Relaxed structures from a DFT study of these cases:
- an O vacancy with added S near the interface of amorphous Al2O3 on amorphous InGaZnO4
- an O vacancy near the interface of amorphous Al2O3 on amorphous InGaZnO4

They can include metastable forms and reference structures, such as a clean host or a free molecule. Learned potentials proposed many of the starting structures, and made any amorphous part.

A periodic cell (Al52Ga20In20O157SZn20, charge +2), relaxed in r2SCAN:
270
Lattice="11 0 0 0 11 0 0 0 25.6374" pbc="T T T"
O 0.196 9.937 0.231
Ga 8.35 3.7 0.284
Zn 6.86 0.27 0.543
In 2.56 3.948 0.506
Zn 3.567 0.511 0.663
In 3.335 7.49 1.01
O 8.916 5.282 1.13
In 10.883 6.107 1.101
O 1.282 7.729 1.105
In 9.321 9.045 1.085
O 3.885 5.482 1.243
O 5.83 3.202 1.262
Ga 5.729 5.114 1.29
S 6.389 7.412 1.407
O 3.09 2.205 1.621
O 9.091 2.601 1.598
O 3.329 9.697 1.582
Zn 10.994 2.835 1.663
O 0.44 0.914 1.762
Zn 1.44 9.752 1.795
O 5.689 0.276 2.133
O 0.924 4.448 2.15
O 5.056 7.778 2.393
Ga 5.854 2.023 2.628
O 9.723 7.452 2.553
O 8.883 10.435 2.631
Zn 8.524 5.721 3.037
O 6.394 5.374 3.134
Ga 10.458 0.229 3.164
In 4.507 9.916 3.336
Ga 2.902 1.959 3.419
Zn 8.866 2.745 3.515
O 0.52 9.663 3.527
O 1.235 6.668 3.7
O 7.21 1.867 3.844
O 4.652 2.572 3.943
Ga 1.343 4.785 3.94
Ga 10.869 7.9 3.944
O 3.037 0.264 4.055
O 1.66 2.91 4.33
O 9.376 4.415 4.282
Zn 5.076 4.555 4.272
O 6.219 9.321 4.348
In 6.249 7.272 4.427
In 7.672 10.832 4.404
O 10.081 1.387 4.515
O 3.241 5.069 4.551
Zn 2.937 6.934 4.58
O 3.345 8.703 4.898
Zn 1.848 10.028 4.964
O 8.097 6.787 5.126
Ga 5.702 2.215 5.597
Zn 0.074 2.771 5.607
O 6.262 3.984 5.716
O 10.799 7.999 5.748
O 0.843 4.781 5.831
O 8.967 10.056 5.836
O 6.596 0.713 6.028
In 8.411 4.839 6.06
O 5.084 6.653 6.057
In 2.739 3.868 6.346
O 4.079 2.159 6.573
Zn 0.391 6.408 6.722
In 8.85 8.14 6.742
O 1.073 10.583 6.672
In 9.993 0.412 7.023
In 4.104 8.224 6.963
Zn 2.731 0.771 7.116
O 1.425 2.395 7.147
O 9.677 2.554 7.081
Zn 5.688 5.224 7.435
O 9.564 6.157 7.44
O 4.211 10.271 7.357
O 1.963 7.537 7.488
O 7.016 8.662 7.77
Ga 0.958 9.098 7.798
In 6.433 10.725 7.814
O 3.965 4.394 7.948
O 7.505 4.439 7.898
O 10.236 8.849 8.435
O 8.411 0.332 8.462
Ga 4.352 2.628 8.53
O 6.034 1.844 8.609
In 8.047 2.526 8.58
In 0.251 3.015 8.781
O 3.311 1.07 9.095
Zn 8.661 5.486 9.095
O 4.258 8.221 9.095
O 10.915 0.927 9.191
O 5.902 6.019 9.284
O 1.974 9.628 9.319
Ga 3.886 10.104 9.287
Zn 2.305 7.468 9.534
O 9.503 3.771 9.691
In 6.358 8.048 9.679
O 5.69 10.356 9.89
Zn 1.598 0.429 9.98
O 1.672 3.876 9.997
Ga 10.04 7.924 10.072
O 8.358 7.067 10.218
O 0.508 6.879 10.323
In 9.358 0.191 10.432
O 4.51 3.352 10.365
Ga 4.712 5.218 10.4
Zn 5.991 1.338 10.55
O 7.91 1.73 10.666
O 3.199 6.325 10.793
Ga 2.85 2.971 11.174
O 9.774 9.342 11.261
O 2.08 1.366 11.559
In 1.2 5.305 11.607
In 9.143 3.012 11.749
O 3.435 9.349 11.747
O 5.427 5.887 12.05
Zn 7.532 6.378 12.007
Ga 4.237 7.477 11.964
O 5.936 8.42 11.985
O 10.082 0.985 12.344
O 5.182 1.21 12.262
O 10.992 3.617 12.314
Zn 5.068 10.298 12.324
O 8.14 4.66 12.466
O 2.807 4.149 12.566
Ga 0.848 1.27 12.893
Ga 9.816 8.969 13.087
Ga 2.304 9.142 13.239
O 8.325 7.801 13.254
Zn 4.338 4.834 13.445
O 0.554 8.305 13.375
O 3.239 7.394 13.477
O 0.519 5.636 13.606
Ga 5.982 2.007 13.669
O 7.858 2.204 13.734
Ga 6.703 8.465 13.809
O 1.51 10.78 13.781
O 5.891 3.808 14.006
Al 0.025 4.013 14.107
Al 7.723 4.117 14.091
O 6.28 10.226 14.059
O 0.629 2.306 14.374
Al 0.633 7.018 14.608
O 9.524 10.034 14.561
In 9.354 1.142 14.826
O 9.384 3.863 14.892
O 7.426 5.643 15.053
O 3.094 9.29 15.055
O 5.709 7.657 15.237
O 4.109 5.731 15.305
Al 3.616 7.56 15.295
O 5.343 1.483 15.367
Al 1.905 10.5 15.524
O 10.203 7.308 15.59
O 3.039 3.41 15.736
O 1.959 6.807 15.704
Al 6.199 10.965 15.667
Al 5.792 5.774 15.843
O 0.676 4.28 15.948
Al 2.442 5.075 16.034
Al 8.647 6.55 16.019
Al 1.356 2.534 16.062
Al 9.822 9.048 16.06
O 7.838 0.371 16.229
O 2.205 1.021 16.269
O 8.164 8.304 16.323
O 0.474 9.734 16.321
Al 4.585 2.811 16.355
O 10.478 1.932 16.576
Al 9.74 3.627 16.707
O 5.705 4.17 16.766
O 5.528 9.803 16.797
Al 6.503 8.272 16.938
O 8.907 5.228 17.208
O 8.025 2.901 17.273
O 3.929 7.719 17.271
O 6.611 6.448 17.396
Al 7.226 4.427 17.642
O 2.736 10.238 17.733
Al 7.874 1.231 17.775
O 2.488 5.25 17.811
Al 4.176 9.362 17.834
O 4.261 2.006 17.881
O 1.525 2.639 18.024
Al 0.993 9.653 18.03
Al 2.617 1.107 18.105
Al 2.704 6.918 18.307
O 10.315 3.598 18.501
O 1.355 8.013 18.531
O 10.161 9.16 18.476
O 6.445 0.631 18.635
Al 10.855 1.849 18.607
Al 1.164 4.349 18.666
O 6.723 8.571 18.718
O 0.837 0.259 18.811
O 9.283 0.893 18.772
O 0.136 5.805 18.941
Al 9.45 5.125 19.214
Al 7.197 6.864 19.162
Al 10.688 7.513 19.247
O 8.939 6.913 19.313
Al 5.072 1.624 19.434
O 7.434 4.842 19.358
O 4.543 9.432 19.639
Al 9.467 10.354 19.605
Al 6.36 10.07 19.757
O 3.318 0.992 19.865
O 3.447 6.796 19.923
O 1.933 4.276 20.347
O 0.441 1.979 20.421
O 5.901 2.947 20.439
O 5.945 6.502 20.393
O 7.975 10.232 20.461
Al 0.947 0.255 20.691
Al 4.821 7.865 20.728
Al 6.143 4.752 20.824
O 5.57 0.469 20.875
O 9.717 4.783 20.945
O 2.07 9.816 20.859
Al 3.729 10.59 20.906
O 0.071 7.564 20.984
O 10.422 10.414 21.045
Al 2.935 5.561 21.076
Al 1.286 3.049 21.468
O 6.16 8.892 21.51
Al 6.592 1.803 21.725
O 4.377 4.747 21.79
Al 0.017 5.849 21.777
Al 1.624 8.223 21.76
O 3.603 8.2 22.037
O 1.769 6.34 22.138
Al 7.592 9.722 22.094
O 8.215 2.486 22.206
Al 8.844 4.301 22.424
O 7.119 4.969 22.389
O 0.962 0.522 22.513
O 2.658 2.508 22.529
O 0.412 4.024 22.615
O 3.822 0.005 22.707
Al 10.569 10.299 22.835
Al 4.11 3.406 22.925
O 9.028 9.125 22.944
O 7.102 0.27 22.979
O 5.533 2.338 23.094
O 9.768 5.998 23.07
Al 2.42 0.886 23.308
O 0.703 8.903 23.258
Al 5.357 0.153 23.614
Al 9.3 7.532 23.724
Al 4.126 8.202 23.68
Al 8.576 1.659 23.769
Al 6.569 5.836 23.853
O 9.954 0.572 24.133
O 9.3 3.592 24.198
O 5.215 6.914 24.171
O 5.332 9.443 24.216
Al 0.095 3.919 24.309
O 7.654 7.196 24.27
O 4.076 3.583 24.686
O 2.759 8.194 24.756
O 2.12 0.517 24.97
Al 6.54 8.397 24.953
Al 0.946 8.466 24.997
O 7.469 2.019 25.148
Al 5.703 2.745 25.054
O 6.636 4.593 25.147
O 5.144 0.957 25.193
O 1.003 5.14 25.198
O 10.231 7.68 25.225
O 0.567 2.571 25.348
Al 0.395 0.748 25.483
O 7.664 9.634 25.617

A periodic cell (Al52Ga20In20O157SZn20, charge +4), relaxed in HSE06:
270
Lattice="11 0 0 0 11 0 0 0 25.6374" pbc="T T T"
O 7.629 9.452 0.019
O 0.179 9.856 0.265
In 2.586 3.829 0.504
Zn 6.655 10.966 0.54
Zn 3.532 0.424 0.653
In 3.299 7.372 1.022
O 5.712 2.97 1.097
In 0.01 5.986 1.114
O 1.285 7.659 1.075
Ga 5.702 4.868 1.232
O 3.889 5.364 1.23
In 9.286 8.87 1.154
O 9.225 3.986 1.428
S 6.228 7.225 1.39
O 3.024 2.1 1.636
Zn 10.897 2.893 1.629
O 3.325 9.602 1.584
O 0.075 0.994 1.72
Zn 1.448 9.643 1.748
O 5.568 0.184 2.106
O 7.542 7.485 2.11
O 1.011 4.417 2.171
O 5.046 7.689 2.324
Ga 5.915 1.913 2.552
O 9.996 7.209 2.569
O 8.99 10.228 2.719
O 6.692 4.835 2.849
Ga 10.491 0.161 3.24
Zn 8.305 3.512 3.176
O 7.585 1.771 3.268
In 4.443 9.861 3.364
Ga 3.02 1.941 3.454
Zn 8.441 6.244 3.508
O 0.632 9.623 3.498
O 1.673 6.705 3.597
O 4.823 2.485 3.926
Ga 1.64 4.832 3.887
Ga 0.212 7.794 3.865
O 3.043 0.251 4.081
Zn 5.359 4.606 4.189
O 1.829 2.965 4.346
O 9.328 4.606 4.331
O 6.218 9.493 4.328
In 7.754 10.909 4.317
O 3.521 5.005 4.535
Zn 3.364 6.892 4.606
O 10.348 1.192 4.734
O 3.376 8.721 4.992
Zn 1.852 10.038 5.017
O 7.997 6.83 5.353
Zn 0.146 2.872 5.521
O 10.914 7.906 5.632
Ga 5.654 2.283 5.677
O 6.36 3.99 5.725
O 1.019 4.882 5.732
In 6.392 8.019 5.653
O 8.901 10.016 5.843
O 6.748 0.882 5.92
In 8.538 4.752 6.207
In 2.817 3.875 6.33
O 4.915 6.762 6.274
O 4.085 2.152 6.609
O 1.078 10.6 6.724
In 9.985 0.553 6.797
Zn 0.516 6.409 6.759
In 9.138 8.149 6.777
O 9.667 2.771 7.003
O 1.43 2.48 7.14
In 3.77 8.273 7.141
Zn 2.701 0.83 7.164
O 4.26 10.306 7.351
Zn 5.697 5.264 7.519
O 9.693 6.157 7.49
O 7.031 8.684 7.598
O 1.831 7.643 7.685
In 6.53 10.83 7.714
O 4.004 4.382 7.939
O 7.504 4.515 7.985
Ga 0.927 9.271 7.998
O 8.508 0.441 8.338
O 10.214 8.891 8.531
O 6.082 1.876 8.603
In 8.097 2.587 8.599
Ga 4.404 2.672 8.607
In 0.291 3.078 8.791
O 3.378 1.105 9.125
O 0.003 0.996 9.169
Zn 8.724 5.53 9.152
O 4.235 8.338 9.195
O 5.862 6.136 9.315
Ga 3.985 10.223 9.279
O 2.016 9.743 9.425
O 9.546 3.802 9.704
In 6.344 8.137 9.674
Zn 2.256 7.645 9.77
O 5.86 10.352 9.753
O 1.67 3.949 10.034
Zn 1.655 0.552 10.063
O 8.322 7.136 10.213
Ga 10.005 7.967 10.187
In 9.464 0.233 10.365
O 4.513 3.448 10.391
Ga 4.717 5.306 10.456
O 0.483 6.964 10.467
Zn 6.128 1.246 10.559
O 8 1.733 10.62
O 3.215 6.401 10.855
Ga 2.862 3.08 11.214
O 9.736 9.412 11.31
O 2.162 1.461 11.629
In 1.189 5.357 11.681
In 9.185 3.017 11.77
O 3.435 9.389 11.827
Zn 7.533 6.403 12.048
Ga 4.263 7.536 12.028
O 5.934 8.488 12.013
O 5.452 5.946 12.093
O 10.158 1.036 12.242
O 5.274 1.215 12.243
O 0.016 3.657 12.35
O 8.171 4.674 12.458
Zn 4.992 10.346 12.513
O 2.809 4.239 12.607
Ga 0.869 1.319 12.904
Ga 9.803 9.04 13.149
O 8.329 7.847 13.278
Ga 2.275 9.144 13.277
O 0.526 8.342 13.427
Zn 4.36 4.878 13.478
O 3.227 7.411 13.51
Ga 6.024 2.033 13.67
O 7.9 2.215 13.725
O 0.469 5.681 13.657
Ga 6.712 8.505 13.831
O 1.52 10.813 13.767
O 5.923 3.832 13.991
Al 0.02 4.037 14.134
Al 7.746 4.144 14.086
O 6.266 10.253 14.114
O 0.587 2.306 14.406
O 9.516 10.096 14.627
Al 0.6 7.057 14.664
In 9.346 1.187 14.9
O 9.381 3.869 14.909
O 7.442 5.663 15.06
O 3.087 9.315 15.071
O 5.703 7.674 15.239
O 4.1 5.752 15.335
Al 3.599 7.578 15.315
O 5.343 1.52 15.353
Al 1.905 10.543 15.495
Al 6.189 0.008 15.707
O 1.948 6.82 15.731
O 10.196 7.361 15.674
O 3.029 3.434 15.753
Al 5.794 5.795 15.827
O 0.665 4.286 15.95
Al 2.42 5.089 16.048
Al 8.624 6.604 16.041
Al 1.358 2.548 16.08
Al 9.814 9.102 16.16
O 7.816 0.433 16.265
O 2.227 1.04 16.272
O 8.131 8.351 16.318
O 0.498 9.778 16.292
Al 4.583 2.837 16.35
O 10.483 1.952 16.616
Al 9.778 3.665 16.702
O 5.713 4.189 16.743
O 5.519 9.832 16.817
Al 6.476 8.289 16.927
O 8.945 5.265 17.212
O 8.055 2.949 17.299
O 3.919 7.74 17.277
O 6.632 6.457 17.371
Al 7.23 4.468 17.602
Al 7.862 1.286 17.804
O 2.403 5.269 17.829
Al 4.177 9.375 17.848
O 2.75 10.268 17.771
O 4.281 2.031 17.879
O 1.541 2.634 18.035
Al 1.02 9.686 17.979
Al 2.646 1.133 18.099
Al 2.678 6.935 18.284
O 10.102 9.207 18.337
O 1.301 8.015 18.439
O 10.383 3.668 18.477
Al 10.862 1.859 18.592
O 6.443 0.651 18.663
Al 1.175 4.324 18.745
O 6.66 8.557 18.717
O 0.797 0.236 18.809
O 9.266 0.945 18.795
Al 7.185 6.867 19.14
Al 9.42 5.133 19.164
O 8.947 6.935 19.239
Al 10.659 7.594 19.167
O 7.42 4.882 19.317
O 0.187 5.83 19.281
Al 5.076 1.641 19.433
Al 9.469 10.38 19.559
O 4.535 9.451 19.662
Al 6.347 10.08 19.751
O 3.351 1.008 19.857
O 3.454 6.788 19.88
O 0.444 1.956 20.387
O 5.91 2.977 20.424
O 1.98 4.186 20.381
O 5.965 6.51 20.414
O 7.979 10.149 20.413
Al 0.915 0.239 20.675
Al 4.807 7.85 20.713
Al 6.194 4.766 20.81
O 2.067 9.809 20.845
O 5.609 0.493 20.92
O 9.642 4.735 20.854
O 0.014 7.807 20.883
Al 3.699 10.598 20.881
Al 2.922 5.547 21.036
O 10.38 10.436 21.027
Al 10.905 6.028 21.373
Al 1.236 3.002 21.487
O 6.122 8.89 21.53
Al 6.586 1.871 21.694
Al 1.601 8.22 21.717
O 4.357 4.759 21.811
O 1.637 6.332 21.94
O 3.579 8.09 22.044
Al 7.624 9.613 22.034
O 8.233 2.36 22.287
Al 9.024 4.242 22.409
O 7.18 4.878 22.355
O 0.95 0.466 22.502
O 2.62 2.485 22.557
O 0.148 3.732 22.599
O 3.782 10.957 22.685
O 9.867 6.093 22.829
Al 10.578 10.229 22.797
Al 4.088 3.383 22.891
O 9.038 9.064 22.922
O 7.116 0.1 23.032
O 5.543 2.334 23.079
Al 2.387 0.853 23.318
O 0.692 8.839 23.268
Al 5.34 10.945 23.512
Al 8.418 1.253 23.679
Al 9.36 7.477 23.677
Al 4.115 8.051 23.678
Al 6.633 5.747 23.786
O 9.916 0.423 24.118
O 9.281 3.985 24.215
O 5.281 6.821 24.197
O 7.716 7.087 24.23
O 5.313 9.297 24.206
Al 0.061 3.869 24.295
O 4.056 3.478 24.662
O 2.753 8.047 24.754
Al 6.55 8.242 24.888
O 2.052 0.509 24.988
Al 5.617 2.53 24.963
Al 0.933 8.389 24.992
O 5.135 0.773 25.093
O 7.529 1.915 25.114
O 6.66 4.582 25.162
O 1.051 5.023 25.192
O 0.377 2.501 25.343
O 10.215 7.535 25.262
Al 0.291 0.685 25.479
Ga 8.219 3.597 25.608

A periodic cell (Al52Ga20In20O157SZn20, charge +3, net moment 1 μB), relaxed in HSE06:
270
Lattice="11 0 0 0 11 0 0 0 25.6374" pbc="T T T"
O 7.581 9.397 0.148
Ga 8.37 3.652 0.224
O 0.191 9.914 0.192
In 2.529 3.864 0.42
Zn 6.81 0.133 0.517
Zn 3.588 0.472 0.644
O 8.97 5.261 0.977
In 10.893 6.061 1.018
In 3.26 7.443 1.04
O 5.721 2.985 1.109
Ga 5.588 4.844 1.058
O 3.848 5.439 1.118
O 1.234 7.712 1.077
In 9.386 9.017 1.093
O 3.043 2.165 1.592
O 9.103 2.622 1.575
Zn 0.01 2.825 1.616
O 3.311 9.66 1.603
O 0.43 0.893 1.698
S 6.284 7.767 1.821
Zn 1.433 9.812 1.75
O 5.596 0.222 2.088
O 0.938 4.447 2.12
O 9.746 7.407 2.515
O 4.859 7.707 2.537
Ga 5.835 1.955 2.572
O 6.431 5.298 2.631
O 8.885 10.437 2.615
Zn 8.408 5.742 2.824
Ga 10.448 0.257 3.112
Ga 2.937 1.975 3.399
In 4.409 9.949 3.391
Zn 8.857 2.842 3.481
O 0.501 9.674 3.476
O 1.42 6.717 3.616
O 7.21 1.896 3.762
Ga 10.972 7.853 3.838
O 4.689 2.602 3.88
Ga 1.483 4.839 3.865
Zn 5.249 4.73 4.044
O 2.967 0.295 4.093
O 9.211 4.566 4.206
O 1.734 2.963 4.31
O 10.091 1.468 4.429
O 6.168 9.602 4.406
In 7.758 10.962 4.421
O 3.385 5.078 4.465
Zn 3.153 6.954 4.518
O 3.293 8.75 4.986
Zn 1.749 10.02 4.974
O 8.006 6.956 5.29
Ga 5.751 2.34 5.521
Zn 0.145 2.793 5.582
O 6.259 4.14 5.587
In 6.337 8.004 5.587
O 10.891 7.968 5.64
O 0.94 4.829 5.743
O 9.019 10.109 5.847
In 8.353 4.981 6.007
O 6.778 0.946 6.084
In 2.824 3.865 6.245
O 4.879 6.758 6.244
O 4.168 2.183 6.546
Zn 0.453 6.402 6.69
In 9.086 8.188 6.747
O 1.053 10.607 6.717
In 10 0.47 7.063
Zn 2.78 0.821 7.082
O 1.487 2.444 7.123
O 9.749 2.571 7.083
In 3.741 8.254 7.104
O 4.213 10.292 7.348
O 9.627 6.178 7.42
Zn 5.645 5.245 7.459
O 6.988 8.707 7.564
O 1.808 7.6 7.653
O 7.498 4.472 7.837
In 6.449 10.84 7.775
O 3.949 4.387 7.907
Ga 0.925 9.226 7.947
O 8.429 0.363 8.479
Ga 4.377 2.668 8.544
O 10.204 8.899 8.498
In 8.073 2.57 8.559
O 6.058 1.894 8.667
In 0.278 3.05 8.756
Zn 8.68 5.514 9.048
O 3.352 1.096 9.094
O 10.945 0.961 9.198
O 4.215 8.303 9.16
O 5.86 6.084 9.277
Ga 3.937 10.192 9.283
O 1.992 9.708 9.398
In 6.319 8.105 9.617
O 9.51 3.805 9.652
Zn 2.228 7.608 9.734
O 5.787 10.339 9.795
Zn 1.633 0.528 10.018
O 1.636 3.912 10.019
Ga 9.981 7.958 10.145
O 8.298 7.121 10.157
O 4.478 3.424 10.354
Ga 4.691 5.278 10.423
O 0.455 6.947 10.442
In 9.401 0.24 10.461
Zn 6.075 1.316 10.579
O 7.97 1.772 10.656
O 3.192 6.383 10.833
Ga 2.837 3.038 11.186
O 9.739 9.384 11.306
O 2.118 1.42 11.604
In 9.167 3.062 11.74
In 1.189 5.342 11.66
O 3.423 9.364 11.822
Zn 7.498 6.391 12.006
Ga 4.248 7.509 12.013
O 5.924 8.451 12.008
O 5.43 5.915 12.056
O 10.13 1.034 12.334
O 5.244 1.2 12.266
O 10.973 3.695 12.327
O 8.131 4.675 12.462
Zn 5.015 10.313 12.466
O 2.815 4.211 12.564
Ga 0.882 1.264 12.935
Ga 9.806 8.971 13.132
O 8.314 7.811 13.25
Ga 2.286 9.121 13.293
O 0.537 8.301 13.426
Zn 4.349 4.851 13.465
O 3.238 7.384 13.512
Ga 5.999 2.017 13.692
O 7.87 2.205 13.749
O 0.561 5.643 13.67
Ga 6.702 8.466 13.829
O 1.512 10.771 13.816
O 5.905 3.816 14.003
Al 0.035 4.025 14.126
Al 7.739 4.123 14.093
O 6.263 10.218 14.105
O 0.707 2.362 14.361
O 9.515 10.039 14.6
Al 0.627 7.022 14.671
In 9.308 1.133 14.867
O 9.395 3.864 14.893
O 7.434 5.633 15.069
O 3.095 9.276 15.08
O 5.711 7.642 15.248
O 4.11 5.72 15.327
Al 3.618 7.544 15.323
O 5.338 1.483 15.372
O 10.186 7.301 15.633
Al 1.909 10.483 15.558
Al 6.179 10.963 15.705
O 3.039 3.405 15.756
O 1.962 6.802 15.755
Al 5.797 5.752 15.85
O 0.666 4.267 15.998
Al 1.365 2.526 16.065
Al 2.439 5.064 16.053
Al 8.627 6.543 16.061
Al 9.813 9.039 16.105
O 7.816 0.364 16.25
O 2.213 1.012 16.275
O 8.149 8.301 16.337
O 0.477 9.708 16.328
Al 4.579 2.801 16.372
O 10.478 1.909 16.541
Al 9.768 3.614 16.701
O 5.712 4.149 16.77
O 5.52 9.787 16.82
Al 6.488 8.25 16.945
O 8.917 5.201 17.221
O 8.041 2.879 17.273
O 3.937 7.696 17.282
O 6.632 6.423 17.39
Al 7.238 4.398 17.631
O 2.728 10.212 17.721
Al 7.875 1.22 17.793
O 2.49 5.223 17.825
Al 4.167 9.336 17.842
O 4.261 1.978 17.887
O 1.521 2.602 18.029
Al 0.992 9.617 18.029
Al 2.617 1.082 18.101
Al 2.698 6.893 18.3
O 10.152 9.125 18.45
O 10.326 3.565 18.498
O 1.349 7.984 18.543
O 6.45 0.607 18.647
Al 10.865 1.818 18.615
Al 1.163 4.317 18.658
O 6.7 8.527 18.727
O 0.832 0.214 18.813
O 9.293 0.866 18.765
O 0.14 5.77 18.962
Al 9.45 5.093 19.196
Al 7.196 6.826 19.159
Al 10.682 7.479 19.247
O 7.424 4.809 19.349
O 8.937 6.879 19.303
Al 5.07 1.587 19.43
O 4.536 9.397 19.641
Al 9.479 10.325 19.589
Al 6.36 10.032 19.757
O 3.315 0.95 19.856
O 3.454 6.768 19.908
O 1.955 4.229 20.329
O 0.454 1.927 20.418
O 5.892 2.906 20.433
O 5.955 6.463 20.402
O 7.985 10.182 20.44
Al 0.958 0.203 20.684
Al 4.826 7.822 20.716
Al 6.143 4.707 20.802
O 5.564 0.43 20.871
O 9.702 4.741 20.925
O 2.085 9.753 20.859
Al 3.729 10.548 20.881
O 0.055 7.528 20.984
O 10.43 10.366 21.032
Al 2.939 5.529 21.051
Al 1.315 3 21.44
O 6.156 8.868 21.496
Al 6.584 1.752 21.71
Al 0.011 5.798 21.742
Al 1.624 8.164 21.747
O 4.378 4.723 21.784
O 1.758 6.291 22.104
O 3.632 8.078 22.062
Al 7.614 9.657 22.068
O 8.215 2.409 22.171
Al 8.843 4.226 22.384
O 7.123 4.901 22.369
O 0.979 0.463 22.503
O 2.681 2.444 22.501
O 0.421 3.972 22.568
O 3.83 10.912 22.684
Al 10.584 10.242 22.814
Al 4.121 3.363 22.888
O 9.038 9.071 22.935
O 7.093 0.18 22.963
O 5.562 2.335 23.066
O 9.786 5.929 23.066
O 0.721 8.856 23.241
Al 2.445 0.824 23.282
Al 5.372 10.94 23.554
Al 8.59 1.608 23.736
Al 9.305 7.471 23.698
Al 4.125 8.064 23.706
Al 6.596 5.754 23.827
O 9.96 0.52 24.102
O 9.298 3.513 24.143
Al 0.084 3.891 24.25
O 7.655 7.119 24.221
O 5.355 9.281 24.218
O 5.243 6.811 24.325
O 4.087 3.502 24.654
O 2.757 8.116 24.768
O 2.132 0.486 24.949
Al 5.697 2.551 24.945
Al 6.498 8.194 25.004
Al 0.94 8.431 24.973
O 5.153 0.793 25.096
O 7.483 1.921 25.116
O 6.659 4.532 25.129
O 1.013 5.088 25.143
O 10.227 7.661 25.192
O 0.571 2.548 25.297
Al 0.399 0.725 25.424
